Relaxed point defects in YZrN2 (R-3m)

Each is one defect in a periodic cell, named by the atoms that it adds and removes. Nearby atoms may have rearranged, and its site needn't be the most stable one. Unless it was free, the lattice is the bulk crystal's, which may come from another functional.

One interstitial Cu atom (CuN32Y16Zr16), relaxed in r2SCAN with the lattice free:
65
Lattice="-6.6865 -3.8605 -5.5221 0 -7.7209 5.5221 -6.6865 3.8605 5.5221" pbc="T T T"
N -6.682 -5.792 -4.078
N -8.355 -2.894 -4.078
N -5.018 -2.9 -4.029
N -6.676 -3.857 -1.495
Cu -8.355 -4.826 -0.744
Y -5.011 -2.896 -0.004
Y -6.45 -5.926 0.113
Y -8.355 -2.626 0.113
N -8.355 -4.826 1.414
N -3.342 -1.932 1.444
N -10.038 -7.761 1.5
N -6.672 -7.761 1.5
N -3.324 -7.731 1.489
N -11.738 -4.816 1.5
N -4.972 -4.816 1.5
N -1.669 -4.819 1.493
N -10.055 -1.901 1.5
N -6.655 -1.901 1.5
N -8.355 0.983 1.489
N -5.005 0.961 1.493
Zr -1.669 -0.966 2.445
Zr -6.669 -9.641 2.762
Zr -8.355 -6.756 2.762
Zr -4.983 -6.773 2.787
Zr -10.026 -3.861 2.762
Zr -6.684 -3.861 2.762
Zr -3.342 -3.879 2.762
Zr -11.682 -0.958 2.762
Zr -5.028 -0.958 2.762
Zr -8.355 -0.932 2.787
N -5.023 -8.702 4.037
N -8.355 -8.647 4.033
N -10.019 -5.787 4.021
N -6.692 -5.787 4.021
N -3.333 -5.774 4.037
N -11.664 -2.916 4.033
N -8.355 -2.905 4.021
N -5.046 -2.916 4.033
N -1.669 -2.904 4.027
N -10.045 -0.003 4.037
N -6.665 -0.003 4.037
N -3.347 0.003 4.027
Y -10.041 -7.68 5.521
Y -6.669 -7.68 5.521
Y -3.358 -7.711 5.467
Y -11.669 -4.86 5.521
Y -5.041 -4.86 5.521
Y -8.355 -4.826 5.516
Y -1.669 -4.827 5.518
Y -9.983 -1.939 5.521
Y -6.727 -1.939 5.521
Y -8.355 0.944 5.467
Y -5.012 0.965 5.518
Y -3.574 -2.066 5.635
N -6.7 -3.87 7.011
Zr -10.025 -5.791 8.279
Zr -6.685 -5.791 8.279
Zr -3.355 -5.781 8.284
Zr -8.355 -2.897 8.279
Zr -5.041 -2.913 8.309
Zr -6.682 -0.019 8.284
N -8.355 -4.826 9.534
N -5 -4.841 9.559
N -6.691 -1.913 9.559
Y -6.666 -3.851 10.989
